Relaxed structures from a DFT study of these cases:
- the reaction O-H* + Ru(tmm)(CO)3 → O-Ru(CO)3(tmm·H)* (Ru(tmm)(CO)3 = tricarbonyl(trimethylenemethane)ruthenium) at a full inhibitor layer of trimethoxy(propyl)silane (bound by Si(nPr)(OMe)3 + H* → SiC5H13O2* + CH4O; 2.8 per nm²), less one molecule per cell, on amorphous SiO2 with 4.1 OH per nm²
- the reaction Ru(tmm)(CO)3 → Ru(tmm)(CO)2* + CO (Ru(tmm)(CO)3 = tricarbonyl(trimethylenemethane)ruthenium) at a full inhibitor layer of trimethoxy(propyl)silane (bound by Si(nPr)(OMe)3 + H* → SiC5H13O2* + CH4O; 2.8 per nm²), less one molecule per cell, on amorphous SiO2 with 4.1 OH per nm²
- tricarbonyl(trimethylenemethane)ruthenium adsorbed on a full inhibitor layer of trimethoxy(propyl)silane (bound by Si(nPr)(OMe)3 + H* → SiC5H13O2* + CH4O; 2.8 per nm²), less one molecule per cell, on amorphous SiO2 with 4.1 OH per nm²
- the reaction [C5H13O2Si]* + Ru(tmm)(CO)3 → [C5H13O2Si]Ru(tmm)(CO)2* + CO (Ru(tmm)(CO)3 = tricarbonyl(trimethylenemethane)ruthenium) at a full inhibitor layer of trimethoxy(propyl)silane (bound by Si(nPr)(OMe)3 + H* → SiC5H13O2* + CH4O; 2.8 per nm²), less one molecule per cell, on amorphous SiO2 with 4.1 OH per nm²
- the reaction [C5H13O2Si]* + Ru(tmm)(CO)3 → [C5H13O2Si]Ru(tmm)(CO)2* + CO (Ru(tmm)(CO)3 = tricarbonyl(trimethylenemethane)ruthenium) at a full inhibitor layer of trimethoxy(propyl)silane (bound by Si(nPr)(OMe)3 + H* → SiC5H13O2* + CH4O; 2.8 per nm²) on amorphous SiO2 with 4.1 OH per nm²
- tricarbonyl(trimethylenemethane)ruthenium adsorbed on a full inhibitor layer of trimethoxy(propyl)silane (bound by Si(nPr)(OMe)3 + H* → SiC5H13O2* + CH4O; 2.8 per nm²) on amorphous SiO2 with 4.1 OH per nm²
- the reaction Ru(tmm)(CO)3 → Ru(tmm)(CO)2* + CO (Ru(tmm)(CO)3 = tricarbonyl(trimethylenemethane)ruthenium) at a full inhibitor layer of trimethoxy(propyl)silane (bound by Si(nPr)(OMe)3 + H* → SiC5H13O2* + CH4O; 2.8 per nm²) on amorphous SiO2 with 4.1 OH per nm²
- the reaction O-H* + Ru(tmm)(CO)3 → O-Ru(CO)3(tmm·H)* (Ru(tmm)(CO)3 = tricarbonyl(trimethylenemethane)ruthenium) at a full inhibitor layer of trimethoxy(propyl)silane (bound by Si(nPr)(OMe)3 + H* → SiC5H13O2* + CH4O; 2.8 per nm²) on amorphous SiO2 with 4.1 OH per nm²

They can include metastable forms and reference structures, such as a clean host or a free molecule. Learned potentials proposed many of the starting structures, and made any amorphous part.

A slab (C15H48O66Si32), relaxed in r2SCAN+rVV10 with the first 34 atoms held:
161
Lattice="12.0481 0 0 -0.1842 12.0409 0 0 0 30" pbc="T T F"
H 6.495 8.504 6
H 1.397 2.37 6.221
H 5.891 4.253 6.189
H 11.44 11.547 6.236
O 0.269 11.591 6.618
O 0.771 2.226 6.933
O 8.161 3.645 7.092
H 10.633 4.226 7.212
Si 6.606 3.958 7.436
Si 6.571 8.685 7.449
Si 0.771 0.764 7.654
O 7.192 10.182 7.744
H 2.94 4.14 7.884
Si 9.444 3.98 8.027
O 5.941 2.668 8.148
O 7.549 7.546 8.092
O 5.076 8.57 8.086
O 2.237 0.405 8.21
O 6.488 5.182 8.481
O 9.145 0.083 8.704
O 11.695 0.874 8.784
O 9.067 5.368 8.81
O 3.884 10.753 8.875
O 9.703 2.679 8.951
Si 7.654 6.183 8.968
Si 7.948 10.878 9.001
Si 3.326 0.06 9.346
Si 10.2 1.178 9.301
Si 4.285 9.267 9.312
O 8.806 9.659 9.647
O 2.968 8.441 9.835
O 6.863 11.426 10.101
O 5.329 9.28 10.562
O 2.308 11.819 10.685
Si 3.019 4.305 9.331
O 3.018 5.897 9.489
O 4.473 1.162 9.662
Si 5.365 2.513 9.664
O 4.383 3.742 9.992
O 1.796 3.607 10.136
O 7.305 6.463 10.519
Si 2.843 7.031 10.596
O 6.555 2.622 10.776
O 10.345 1.085 10.9
Si 9.198 9.471 11.216
O 1.403 6.798 11.312
O 10.673 10.028 11.485
O 11.741 3.271 11.553
O 4.12 7.054 11.61
Si 1.312 3.329 11.658
O 9.016 7.955 11.723
Si 7.114 11.471 11.717
O 9.063 3.158 11.839
Si 10.488 2.328 11.924
Si 4.971 8.417 11.924
O 7.968 0.85 12.034
Si 7.6 2.413 11.997
Si 7.663 7.09 11.963
Si 1.987 0.309 12.118
O 8.169 10.336 12.099
O 1.979 1.941 12.194
O 0.293 11.863 12.316
O 6.406 7.976 12.522
O 1.729 4.58 12.633
Si 1.183 6.117 12.78
Si 11.417 10.635 12.784
O 5.903 11.306 12.783
O 3.998 9.298 12.866
O 7.951 5.954 13.051
O 0.289 9.4 13.279
O 2.713 11.641 13.252
O 10.762 1.818 13.416
O 11.742 6.075 13.422
O 7.059 2.765 13.476
H 9.333 3.879 13.576
O 1.941 7.195 13.751
Si 3.338 10.316 13.944
O 10.375 11.268 13.869
Si 1.132 8.508 14.335
Si 5.933 11.315 14.431
Si 10.293 0.718 14.509
O 9.307 4.224 14.478
Si 8.586 5.676 14.52
H 0.842 2.939 14.741
O 8.753 1.07 14.841
H 4.764 7.661 14.84
Si 7.363 1.932 14.872
Si 11.287 6.526 14.949
O 9.701 6.808 14.866
O 2.286 9.496 14.871
O 4.491 10.796 14.946
O 6.24 0.773 14.977
H 2.336 2.003 15.036
O 7.039 10.305 15.037
C 1.659 2.76 15.445
O 0.039 7.9 15.358
H 2.21 3.692 15.577
O 7.467 5.601 15.683
O 11.155 0.866 15.845
C 4.948 7.679 15.916
H 10.017 10.04 15.91
O 11.704 5.39 16.015
H 7.099 6.465 15.988
H 7.237 3.837 16.058
O 7.177 2.871 16.153
O 6.329 7.934 16.177
H 4.701 6.702 16.331
H 4.309 8.434 16.377
Si 7.019 9.413 16.422
O 1.089 11.712 16.56
O 1.145 2.363 16.712
Si 0.329 0.967 16.917
H 9.728 3.032 16.877
O 8.512 8.974 16.85
C 9.649 9.825 16.913
H 2.178 6.917 17.049
H 2.549 10.386 17.086
H 3.133 0.042 17.429
H 9.417 10.768 17.422
C 2.147 11.337 17.434
H 8.983 4.496 17.546
H 10.43 9.298 17.462
H 5.06 10.413 17.468
Si 11.616 5.395 17.658
C 9.624 3.639 17.776
C 6.117 10.338 17.75
H 6.474 11.375 17.776
O 10.662 6.7 17.937
C 1.928 6.892 18.116
O 10.908 4.054 18.243
H 1.86 4.713 18.154
H 1.232 7.724 18.274
C 1.232 5.564 18.441
H 1.787 11.208 18.46
H 9.145 3.049 18.557
C 11.76 0.925 18.66
H 10.775 1.4 18.675
H 3.667 8.067 18.699
H 3.914 6.319 18.786
C 3.185 7.118 18.946
H 9.148 7.614 18.945
H 11.406 11.918 18.942
H 6.003 8.634 19.083
C 6.241 9.702 19.14
C 9.996 6.962 19.16
H 0.813 2.631 19.365
H 1.091 5.478 19.526
H 7.282 9.759 19.473
H 9.63 6.04 19.622
C 0.61 1.612 19.697
H 1.58 1.106 19.75
H 10.665 7.465 19.866
H 4.284 10.276 19.868
H 2.947 7.136 20.013
C 5.332 10.371 20.164
H 5.554 11.437 20.245
C 12.02 1.642 21.079
H 11.084 2.205 21.052
H 5.441 9.925 21.155
H 11.791 0.633 21.431
H 0.627 2.113 21.815

A slab (C22H54O69RuSi32), relaxed in r2SCAN+rVV10 with the first 34 atoms held:
178
Lattice="12.0481 0 0 -0.1842 12.0409 0 0 0 32.5" pbc="T T F"
H 6.495 8.504 6
H 1.397 2.37 6.221
H 5.891 4.253 6.189
H 11.44 11.547 6.236
O 0.269 11.591 6.618
O 0.771 2.226 6.933
O 8.161 3.645 7.092
H 10.633 4.226 7.212
Si 6.606 3.958 7.436
Si 6.571 8.685 7.449
Si 0.771 0.764 7.654
O 7.192 10.182 7.744
H 2.94 4.14 7.884
Si 9.444 3.98 8.027
O 5.941 2.668 8.148
O 7.549 7.546 8.092
O 5.076 8.57 8.086
O 2.237 0.405 8.21
O 6.488 5.182 8.481
O 9.145 0.083 8.704
O 11.695 0.874 8.784
O 9.067 5.368 8.81
O 3.884 10.753 8.875
O 9.703 2.679 8.951
Si 7.654 6.183 8.968
Si 7.948 10.878 9.001
Si 3.326 0.06 9.347
Si 10.2 1.178 9.301
Si 4.285 9.267 9.312
O 8.806 9.659 9.647
O 2.968 8.441 9.835
O 6.863 11.426 10.101
O 5.329 9.28 10.562
O 2.308 11.819 10.685
Si 3.012 4.306 9.333
O 3.013 5.898 9.502
O 4.475 1.161 9.664
Si 5.368 2.513 9.67
O 4.374 3.737 9.993
O 1.781 3.618 10.139
O 7.311 6.463 10.522
Si 2.842 7.036 10.606
O 6.544 2.627 10.801
O 10.344 1.078 10.9
Si 9.213 9.468 11.208
O 1.407 6.801 11.338
O 10.694 10.016 11.453
O 11.74 3.257 11.593
O 4.122 7.061 11.619
Si 1.31 3.334 11.664
O 9.026 7.955 11.721
Si 7.123 11.46 11.717
O 9.068 3.147 11.831
Si 10.483 2.306 11.943
Si 4.968 8.43 11.925
O 7.95 0.846 12.043
Si 7.602 2.413 12.019
Si 7.668 7.097 11.965
Si 1.98 0.322 12.108
O 8.203 10.347 12.098
O 1.991 1.95 12.189
O 0.285 11.877 12.299
O 6.414 8.001 12.506
O 1.741 4.578 12.644
Si 1.197 6.114 12.806
Si 11.436 10.623 12.752
O 5.919 11.24 12.778
O 3.978 9.311 12.854
O 7.945 5.984 13.075
O 0.345 9.395 13.205
O 2.7 11.667 13.249
O 10.74 1.767 13.429
O 7.125 2.779 13.512
H 9.295 3.937 13.515
O 11.769 6.062 13.478
O 1.963 7.19 13.775
Si 3.324 10.339 13.927
O 10.397 11.21 13.863
Si 1.148 8.521 14.305
O 9.36 4.272 14.42
Si 5.921 11.314 14.424
Si 10.281 0.652 14.517
Si 8.586 5.691 14.547
H 5.238 7.479 14.461
H 4.699 2.882 14.562
H 0.424 3.024 14.694
O 8.744 0.996 14.85
O 6.217 0.789 14.892
Si 7.385 1.926 14.921
H 2.046 2.291 14.881
H 3.827 4.37 14.926
O 9.714 6.826 14.905
O 2.274 9.528 14.863
O 4.466 10.828 14.93
Si 11.299 6.56 14.986
H 5.581 4.324 15.133
O 6.974 10.32 15.142
C 4.667 3.739 15.232
C 1.304 2.952 15.34
O 0.025 7.97 15.324
H 1.731 3.949 15.441
C 5.08 7.568 15.534
O 7.49 5.672 15.715
H 4.294 8.293 15.741
H 9.498 9.615 15.67
O 11.147 0.76 15.86
H 4.768 6.597 15.911
H 7.182 6.56 16.012
O 11.752 5.507 16.122
H 4.139 1.249 16.221
O 7.222 2.833 16.191
O 6.306 7.924 16.172
H 10.268 3.271 16.397
Si 6.776 9.464 16.539
O 0.942 2.501 16.636
C 4.427 3.336 16.652
O 1.277 11.957 16.747
C 9.483 9.654 16.76
Si 0.289 1.044 16.943
C 4.161 1.996 17.005
H 2.811 6.595 16.97
H 0.475 10.041 16.96
H 8.992 4.277 17.087
H 10.209 8.94 17.146
H 9.744 10.665 17.085
C 9.798 3.584 17.328
H 1.512 7.737 17.301
O 8.199 9.309 17.28
H 4.509 9.83 17.308
H 2.204 10.225 17.293
H 5.061 5.255 17.384
C 1.231 10.698 17.403
H 5.443 11.252 17.615
C 4.676 4.284 17.67
C 2.394 7.26 17.731
C 5.486 10.16 17.678
H 9.371 2.709 17.816
Si 11.645 5.448 17.765
H 3.535 1.774 17.862
H 3.134 8.036 17.94
Ru 6.161 2.609 17.989
H 1.799 4.518 18.065
O 10.904 6.863 18.124
C 7.279 1.06 18.171
O 10.754 4.163 18.209
O 8.048 0.223 18.279
H 1.013 10.809 18.471
H 4.103 4.268 18.59
C 11.75 1.048 18.694
C 1.207 5.227 18.657
H 10.955 1.786 18.803
C 7.301 3.828 18.937
H 11.31 0.078 18.955
C 2.027 6.476 18.981
C 5.652 9.715 19.135
H 9.424 7.816 19.165
H 5.699 8.62 19.182
H 1.308 2.333 19.339
C 10.268 7.155 19.363
H 2.938 6.188 19.518
H 6.613 10.069 19.52
H 1.623 0.636 19.628
C 5.244 2.27 19.569
O 7.809 4.589 19.619
H 0.948 4.69 19.577
C 0.838 1.401 19.667
H 1.467 7.122 19.665
H 3.553 9.83 19.672
H 9.898 6.246 19.845
H 10.967 7.659 20.038
C 4.516 10.214 20.019
H 4.457 11.306 19.998
O 4.668 2.036 20.531
C 0.349 1.56 21.101
H 4.646 9.906 21.059
H 11.655 2.359 21.162
H 11.926 0.641 21.458
H 1.169 1.804 21.78

A slab (C15H48O66Si32), relaxed in r2SCAN+rVV10 with the first 34 atoms held:
161
Lattice="12.0481 0 0 -0.1842 12.0409 0 0 0 30" pbc="T T F"
H 6.495 8.504 6
H 1.397 2.37 6.221
H 5.891 4.253 6.189
H 11.44 11.547 6.236
O 0.269 11.591 6.618
O 0.771 2.226 6.933
O 8.161 3.645 7.092
H 10.633 4.226 7.212
Si 6.606 3.958 7.436
Si 6.571 8.685 7.449
Si 0.771 0.764 7.654
O 7.192 10.182 7.744
H 2.94 4.14 7.884
Si 9.444 3.98 8.027
O 5.941 2.668 8.148
O 7.549 7.546 8.092
O 5.076 8.57 8.086
O 2.237 0.405 8.21
O 6.488 5.182 8.481
O 9.145 0.083 8.704
O 11.695 0.874 8.784
O 9.067 5.368 8.81
O 3.884 10.753 8.875
O 9.703 2.679 8.951
Si 7.654 6.183 8.968
Si 7.948 10.878 9.001
Si 3.326 0.06 9.346
Si 10.2 1.178 9.301
Si 4.285 9.267 9.312
O 8.806 9.659 9.647
O 2.968 8.441 9.835
O 6.863 11.426 10.101
O 5.329 9.28 10.562
O 2.308 11.819 10.685
Si 3.009 4.302 9.328
O 3.012 5.896 9.48
O 4.468 1.162 9.658
Si 5.357 2.514 9.661
O 4.371 3.741 9.988
O 1.785 3.608 10.135
O 7.297 6.464 10.515
Si 2.847 7.029 10.587
O 6.528 2.616 10.782
O 10.354 1.109 10.902
Si 9.188 9.466 11.218
O 1.407 6.801 11.306
O 10.667 10.011 11.492
O 11.724 3.304 11.563
O 4.123 7.049 11.603
O 9.029 3.175 11.744
Si 1.293 3.331 11.655
O 9.006 7.951 11.733
Si 7.114 11.483 11.716
Si 10.446 2.379 11.917
Si 4.978 8.409 11.921
O 7.955 0.863 12.048
Si 7.599 2.436 11.985
Si 7.664 7.066 11.963
Si 1.98 0.307 12.115
O 8.166 10.342 12.099
O 1.955 1.939 12.193
O 0.295 11.842 12.318
O 6.405 7.95 12.529
O 1.732 4.578 12.633
Si 1.194 6.116 12.768
Si 11.407 10.628 12.787
O 5.897 11.3 12.777
O 4.003 9.289 12.866
O 7.966 5.901 13.024
O 2.713 11.639 13.248
O 0.26 9.386 13.307
O 10.736 1.835 13.401
O 11.747 6.086 13.401
O 7.061 2.791 13.468
O 1.946 7.191 13.749
Si 3.342 10.314 13.935
O 10.367 11.273 13.868
Si 1.137 8.501 14.338
Si 5.929 11.327 14.423
Si 10.276 0.73 14.484
O 9.346 4.186 14.461
Si 8.606 5.635 14.484
H 0.924 2.809 14.72
O 8.74 1.069 14.846
Si 7.358 1.945 14.847
O 9.695 6.803 14.823
H 4.759 7.61 14.778
Si 11.279 6.535 14.915
O 2.288 9.494 14.866
O 4.49 10.798 14.943
O 6.227 0.789 14.954
O 7.038 10.324 15.041
H 2.443 1.963 15.117
H 10.094 4.074 15.058
O 0.062 7.867 15.377
C 1.713 2.697 15.47
H 2.21 3.66 15.593
O 7.466 5.581 15.633
O 11.14 0.904 15.822
H 9.978 9.996 15.833
H 7.079 6.45 15.899
C 4.938 7.667 15.852
H 7.199 3.846 16.028
O 11.613 5.328 15.955
O 7.185 2.878 16.138
O 6.32 7.92 16.107
H 4.679 6.709 16.302
H 4.303 8.444 16.28
Si 7.004 9.394 16.397
O 1.029 11.663 16.556
O 1.162 2.316 16.727
O 8.495 8.954 16.836
C 9.647 9.787 16.85
Si 0.302 0.94 16.909
H 2.245 6.791 16.94
H 9.562 2.908 17.096
H 2.481 10.332 17.095
H 10.44 9.249 17.37
H 9.45 10.734 17.367
C 2.1 11.299 17.422
H 2.912 12.032 17.376
H 8.965 4.519 17.55
H 5.03 10.346 17.471
Si 11.602 5.36 17.611
C 6.089 10.276 17.748
H 6.435 11.316 17.796
C 9.555 3.662 17.884
O 10.685 6.685 17.895
C 1.974 6.795 18.002
H 1.837 4.616 18.056
H 1.296 7.647 18.128
O 10.89 4.034 18.222
C 1.242 5.49 18.343
H 1.759 11.21 18.459
C 11.706 0.897 18.644
H 10.713 1.358 18.639
H 3.724 7.943 18.6
H 3.933 6.192 18.723
H 9.077 3.234 18.766
C 3.218 7.009 18.854
H 11.36 11.889 18.924
H 9.234 7.644 18.953
H 5.966 8.55 19.049
C 10.12 7.038 19.146
C 6.228 9.611 19.122
H 0.73 2.616 19.365
H 1.113 5.416 19.431
H 7.277 9.639 19.434
C 0.526 1.597 19.698
H 9.829 6.151 19.719
H 10.831 7.621 19.74
H 1.498 1.099 19.776
H 2.958 7.051 19.914
H 4.301 10.226 19.898
C 5.357 10.279 20.178
H 5.616 11.335 20.284
H 10.956 2.176 21.008
C 11.902 1.63 21.063
H 5.467 9.804 21.155
H 11.681 0.621 21.421
H 0.481 2.121 21.81

A slab (C15H48O66Si32), relaxed in r2SCAN+rVV10 with the first 34 atoms held:
161
Lattice="12.0481 0 0 -0.1842 12.0409 0 0 0 30" pbc="T T F"
H 6.495 8.504 6
H 1.397 2.37 6.221
H 5.891 4.253 6.189
H 11.44 11.547 6.236
O 0.269 11.591 6.618
O 0.771 2.226 6.933
O 8.161 3.645 7.092
H 10.633 4.226 7.212
Si 6.606 3.958 7.436
Si 6.571 8.685 7.449
Si 0.771 0.764 7.654
O 7.192 10.182 7.744
H 2.94 4.14 7.884
Si 9.444 3.98 8.027
O 5.941 2.668 8.148
O 7.549 7.546 8.092
O 5.076 8.57 8.086
O 2.237 0.405 8.21
O 6.488 5.182 8.481
O 9.145 0.083 8.704
O 11.695 0.874 8.784
O 9.067 5.368 8.81
O 3.884 10.753 8.875
O 9.703 2.679 8.951
Si 7.654 6.183 8.968
Si 7.948 10.878 9.001
Si 3.326 0.06 9.346
Si 10.2 1.178 9.301
Si 4.285 9.267 9.312
O 8.806 9.659 9.647
O 2.968 8.441 9.835
O 6.863 11.426 10.101
O 5.329 9.28 10.562
O 2.308 11.819 10.685
Si 3.005 4.302 9.328
O 3.004 5.896 9.479
O 4.468 1.163 9.659
Si 5.355 2.517 9.659
O 4.368 3.742 9.987
O 1.782 3.606 10.136
O 7.304 6.463 10.517
Si 2.846 7.029 10.587
O 6.53 2.627 10.773
O 10.357 1.111 10.903
Si 9.196 9.471 11.216
O 1.407 6.804 11.309
O 10.676 10.016 11.49
O 11.727 3.305 11.574
O 4.125 7.045 11.599
O 9.03 3.18 11.743
Si 1.296 3.331 11.658
O 9.012 7.957 11.733
Si 7.118 11.485 11.717
Si 10.445 2.381 11.918
Si 4.982 8.404 11.919
O 7.948 0.872 12.039
Si 7.597 2.445 11.977
Si 7.673 7.067 11.964
Si 1.988 0.306 12.119
O 8.178 10.351 12.098
O 1.959 1.938 12.197
O 0.305 11.839 12.337
O 6.41 7.949 12.526
O 1.738 4.579 12.635
Si 1.2 6.118 12.772
Si 11.406 10.629 12.793
O 5.913 11.294 12.79
O 4.004 9.281 12.863
O 7.985 5.909 13.027
O 2.73 11.639 13.245
O 0.245 9.382 13.328
O 10.726 1.835 13.403
O 11.759 6.076 13.419
O 7.048 2.809 13.455
O 1.952 7.198 13.745
Si 3.35 10.31 13.932
O 10.356 11.276 13.863
Si 1.141 8.501 14.346
Si 5.931 11.342 14.436
Si 10.243 0.73 14.475
O 9.357 4.187 14.466
Si 8.619 5.637 14.489
H 0.897 2.835 14.703
O 8.7 1.063 14.809
Si 7.332 1.959 14.833
O 9.707 6.804 14.839
H 4.675 7.617 14.809
O 6.187 0.816 14.944
Si 11.292 6.529 14.933
O 2.292 9.499 14.866
O 4.5 10.782 14.943
H 10.101 4.07 15.069
O 7.049 10.377 15.097
H 2.396 1.979 15.151
O 0.084 7.854 15.395
C 1.664 2.726 15.475
H 2.17 3.685 15.599
O 7.474 5.583 15.632
H 9.96 9.833 15.735
O 11.07 0.908 15.834
H 7.08 6.455 15.877
C 4.936 7.635 15.868
H 7.205 3.862 16.02
O 11.616 5.324 15.976
O 6.327 7.919 16.027
O 7.178 2.893 16.126
H 4.741 6.651 16.294
H 4.316 8.374 16.377
Si 6.977 9.387 16.409
O 1.007 11.735 16.538
O 1.074 2.368 16.721
H 2.277 6.452 16.721
C 9.638 9.768 16.773
Si 0.239 0.978 16.907
O 8.465 8.968 16.88
H 2.706 10.668 16.918
H 9.489 2.978 17.171
H 9.469 10.779 17.159
H 2.972 0.322 17.436
H 10.424 9.287 17.355
H 5.04 10.527 17.393
C 2.14 11.482 17.365
H 8.957 4.617 17.609
Si 11.633 5.359 17.634
C 2.259 6.431 17.818
C 6.001 10.169 17.778
C 9.52 3.743 17.949
O 10.766 6.717 17.922
H 1.696 4.342 18.032
H 0.936 8.15 17.99
H 2.651 8.556 18.033
H 3.277 6.175 18.131
H 6.534 11.071 18.103
O 10.872 4.069 18.264
C 1.306 5.33 18.298
C 1.912 7.817 18.349
H 1.829 11.184 18.372
C 11.646 0.92 18.641
H 5.266 8.329 18.648
H 10.678 1.431 18.651
H 9.038 3.345 18.843
H 11.247 11.914 18.891
H 9.384 7.746 19.005
C 5.774 9.242 18.978
C 10.239 7.094 19.184
H 0.781 2.55 19.401
H 1.245 5.342 19.393
H 1.893 7.819 19.442
H 6.74 8.918 19.378
C 0.497 1.544 19.716
H 3.975 10.208 19.7
H 1.427 0.973 19.805
H 9.909 6.221 19.757
H 10.99 7.636 19.768
C 4.955 9.903 20.079
H 5.456 10.797 20.455
H 4.792 9.227 20.92
H 10.959 2.237 21.007
C 11.854 1.614 21.071
H 11.544 0.621 21.408
H 0.458 2.04 21.836

A slab (C22H54O69RuSi32), relaxed in r2SCAN+rVV10 with the first 34 atoms held:
178
Lattice="12.0481 0 0 -0.1842 12.0409 0 0 0 32.5" pbc="T T F"
H 6.495 8.504 6
H 1.397 2.37 6.221
H 5.891 4.253 6.189
H 11.44 11.547 6.236
O 0.269 11.591 6.618
O 0.771 2.226 6.933
O 8.161 3.645 7.092
H 10.633 4.226 7.212
Si 6.606 3.958 7.436
Si 6.571 8.685 7.449
Si 0.771 0.764 7.654
O 7.192 10.182 7.744
H 2.94 4.14 7.884
Si 9.444 3.98 8.027
O 5.941 2.668 8.148
O 7.549 7.546 8.092
O 5.076 8.57 8.086
O 2.237 0.405 8.21
O 6.488 5.182 8.481
O 9.145 0.083 8.704
O 11.695 0.874 8.784
O 9.067 5.368 8.81
O 3.884 10.753 8.875
O 9.703 2.679 8.951
Si 7.654 6.183 8.968
Si 7.948 10.878 9.001
Si 3.326 0.06 9.347
Si 10.2 1.178 9.301
Si 4.285 9.267 9.312
O 8.806 9.659 9.647
O 2.968 8.441 9.835
O 6.863 11.426 10.101
O 5.329 9.28 10.562
O 2.308 11.819 10.685
Si 3.004 4.303 9.328
O 3.012 5.897 9.482
O 4.47 1.161 9.658
Si 5.353 2.516 9.658
O 4.365 3.739 9.989
O 1.777 3.612 10.134
O 7.301 6.465 10.516
Si 2.849 7.03 10.589
O 6.528 2.626 10.776
O 10.35 1.104 10.902
Si 9.193 9.472 11.219
O 1.409 6.804 11.308
O 10.67 10.022 11.493
O 11.729 3.293 11.579
O 4.125 7.05 11.605
O 9.034 3.176 11.736
Si 1.298 3.331 11.657
O 9.011 7.957 11.733
Si 7.112 11.484 11.716
Si 10.446 2.371 11.92
Si 4.983 8.408 11.923
Si 7.602 2.446 11.972
Si 7.672 7.067 11.962
Si 1.986 0.308 12.118
O 7.94 0.871 12.053
O 8.172 10.351 12.098
O 1.969 1.94 12.187
O 0.297 11.851 12.334
O 6.411 7.947 12.529
O 1.737 4.581 12.63
Si 1.198 6.119 12.771
Si 11.409 10.632 12.794
O 5.896 11.296 12.774
O 4.015 9.286 12.877
O 7.982 5.896 13.015
O 2.725 11.64 13.246
O 0.27 9.39 13.3
O 10.712 1.82 13.404
O 11.753 6.091 13.405
O 7.067 2.818 13.458
O 1.951 7.193 13.751
Si 3.347 10.315 13.939
O 10.363 11.267 13.877
Si 1.143 8.505 14.335
Si 5.931 11.327 14.419
Si 10.26 0.721 14.496
O 9.362 4.17 14.464
Si 8.629 5.625 14.471
H 0.659 2.718 14.618
O 8.719 1.075 14.848
Si 7.349 1.944 14.814
O 9.702 6.797 14.818
H 4.768 7.505 14.84
O 6.208 0.809 14.921
Si 11.29 6.543 14.921
O 2.293 9.497 14.867
O 4.495 10.803 14.949
H 2.298 2.106 14.97
O 7.056 10.353 15.04
H 10.117 4.067 15.057
C 1.491 2.754 15.329
H 1.856 3.778 15.379
O 0.061 7.885 15.374
O 7.483 5.54 15.617
O 11.082 0.901 15.852
H 4.189 3.568 15.887
H 7.235 3.905 15.936
H 7.103 6.405 15.912
C 5.005 7.644 15.897
O 11.635 5.343 15.958
H 10.114 10.131 16.022
O 7.149 2.933 16.092
O 6.399 7.915 16.051
H 4.39 8.45 16.299
H 4.365 1.126 16.426
H 4.778 6.722 16.435
Si 7.065 9.39 16.38
O 1.023 11.7 16.495
O 1.065 2.368 16.626
O 8.574 8.965 16.764
Si 0.292 0.958 16.894
H 2.3 6.755 16.938
C 4.135 3.768 16.952
C 9.666 9.849 16.975
H 2.777 10.822 17.112
H 3.831 4.768 17.233
H 9.518 2.795 17.351
H 1.302 9.89 17.435
C 1.734 10.894 17.423
C 4.347 1.408 17.471
H 5.102 10.329 17.472
H 9.358 10.754 17.513
H 9.015 4.485 17.581
Si 11.606 5.372 17.617
H 10.414 9.318 17.566
C 3.865 2.688 17.849
C 6.158 10.236 17.755
H 6.512 11.272 17.841
O 10.627 6.655 17.88
Ru 5.904 2.963 18.023
C 9.59 3.661 18.014
C 1.96 6.847 17.977
H 1.26 7.689 17.983
H 4.279 0.6 18.19
O 10.955 4.011 18.211
H 1.822 4.674 18.18
C 1.221 5.565 18.382
H 1.7 11.304 18.437
C 6.552 4.62 18.614
H 3.623 8.107 18.594
C 11.781 0.92 18.656
H 10.802 1.407 18.707
H 3.899 6.387 18.867
C 3.138 7.173 18.886
H 9.129 7.555 18.931
H 9.153 3.404 18.979
O 6.816 5.658 19.047
H 6.024 8.463 18.996
H 11.421 11.919 18.953
C 6.984 1.874 19.116
C 10.034 6.982 19.129
C 6.274 9.524 19.108
C 4.128 3.015 19.233
H 0.901 2.61 19.3
H 7.316 9.549 19.441
H 1.049 5.568 19.468
H 3.86 4.001 19.595
H 1.64 1.075 19.685
C 0.679 1.601 19.654
H 9.763 6.082 19.69
H 10.721 7.583 19.734
O 7.585 1.199 19.835
H 2.808 7.281 19.922
H 4.332 10.129 19.857
H 4.051 2.221 19.967
C 5.381 10.155 20.169
H 5.654 11.2 20.333
H 11.2 2.239 21.043
C 0.084 1.668 21.053
H 5.458 9.631 21.124
H 11.901 0.67 21.434
H 0.766 2.147 21.758
O 6.24 5.18 23.554
C 6.913 5.162 24.456
